Relaxed point defects in Ba3LiCu2SSe2F3 (Pmmn)

Each is one defect in a periodic cell, named by the atoms that it adds and removes. Nearby atoms may have rearranged, and its site needn't be the most stable one. Unless it was free, the lattice is the bulk crystal's, which may come from another functional.

O in place of one F atom (Ba18Cu12F17Li6OS6Se12, charge -1), loosely relaxed in r2SCAN:
72
Lattice="0 -4.217 -9.1019 0 -8.434 9.1019 -12.6408 0 0" pbc="T T T"
Se -11.606 -5.271 -5.903
Se -7.353 -5.271 -5.901
S -3.16 -5.3 -5.874
Li -3.158 -7.392 -4.596
Cu -5.136 -5.264 -4.609
Cu -1.185 -5.262 -4.611
Li -3.156 -3.158 -4.626
Cu -11.452 -7.359 -4.497
Cu -7.503 -7.359 -4.496
Li -9.48 -5.272 -4.495
Cu -11.462 -3.173 -4.497
Cu -7.493 -3.174 -4.495
S -9.478 -7.378 -3.21
Se -5.294 -7.38 -3.206
Se -1.02 -7.379 -3.209
S -9.478 -3.173 -3.216
Se -5.289 -3.172 -3.209
Se -1.023 -3.172 -3.205
Ba -11.573 -9.483 -1.61
Ba -7.381 -9.481 -1.613
Ba -11.572 -5.277 -1.6
Ba -7.387 -5.279 -1.601
Ba -11.568 -1.069 -1.612
Ba -7.384 -1.068 -1.614
Ba -3.163 -9.572 -1.452
Ba -3.157 -5.273 -1.546
Ba -3.167 -0.982 -1.461
F -11.58 -11.601 -0.05
F -7.378 -11.6 -0.046
O -3.154 -11.602 0.011
F -9.477 -9.48 -0.025
F -5.341 -9.42 0.012
F -0.978 -9.421 0.008
F -11.583 -7.369 -0.004
F -7.373 -7.368 -0.002
F -3.159 -7.363 0.049
F -9.478 -5.274 -0.022
F -5.278 -5.273 0.009
F -1.04 -5.274 0.01
F -11.587 -3.183 -0.009
F -7.372 -3.185 -0.007
F -3.158 -3.184 0.048
F -9.477 -1.07 -0.032
F -5.341 -1.129 0.002
F -0.98 -1.128 -0.001
Ba -9.487 -11.607 1.528
Ba -5.169 -11.605 1.497
Ba -1.137 -11.602 1.507
Ba -9.483 -3.164 1.546
Ba -9.481 -7.374 1.55
Ba -5.257 -7.378 1.617
Ba -1.056 -7.379 1.617
Ba -5.254 -3.164 1.613
Ba -1.058 -3.166 1.613
Se -11.602 -9.497 3.202
Se -7.357 -9.5 3.2
S -3.159 -9.47 3.221
Se -11.598 -5.271 3.217
Se -7.359 -5.27 3.214
S -3.16 -5.272 3.213
Cu -5.127 -9.507 4.49
Cu -1.192 -9.508 4.49
Li -3.158 -7.382 4.497
Cu -5.119 -5.268 4.511
Cu -1.199 -5.268 4.51
Li -9.48 -9.497 4.609
Cu -11.438 -7.399 4.599
Cu -7.519 -7.399 4.598
Li -9.479 -5.271 4.623
S -9.479 -7.381 5.89
Se -5.32 -7.38 5.859
Se -0.995 -7.382 5.861
